Relaxed surfaces of TiO2 (Pmmn)

Miller indices refer to the conventional cell with roughly a = 3.7 Å, b = 3.0 Å, c = 6.3 Å. A slab's termination, or an adsorbate's site, needn't be the most stable one. Unless it was free, the lattice is the bulk crystal's, which may come from another functional.

A (001) slab (12 O and 6 Ti atoms), relaxed in r2SCAN:
18
Lattice="3.0184 0 0 0 3.715 0 0 0 31.1851" pbc="T T F"
O 1.509 0 7.353
Ti 0 0 8.368
O 0 1.857 8.977
O 1.509 0 9.976
Ti 1.509 1.857 10.584
O 0 1.857 11.597
O 1.509 0 13.471
Ti 0 0 14.484
O 0 1.857 15.095
O 1.509 0 16.09
Ti 1.509 1.857 16.701
O 0 1.857 17.714
O 1.509 0 19.588
Ti 0 0 20.601
O 0 1.857 21.209
O 1.509 0 22.208
Ti 1.509 1.857 22.817
O 0 1.857 23.832
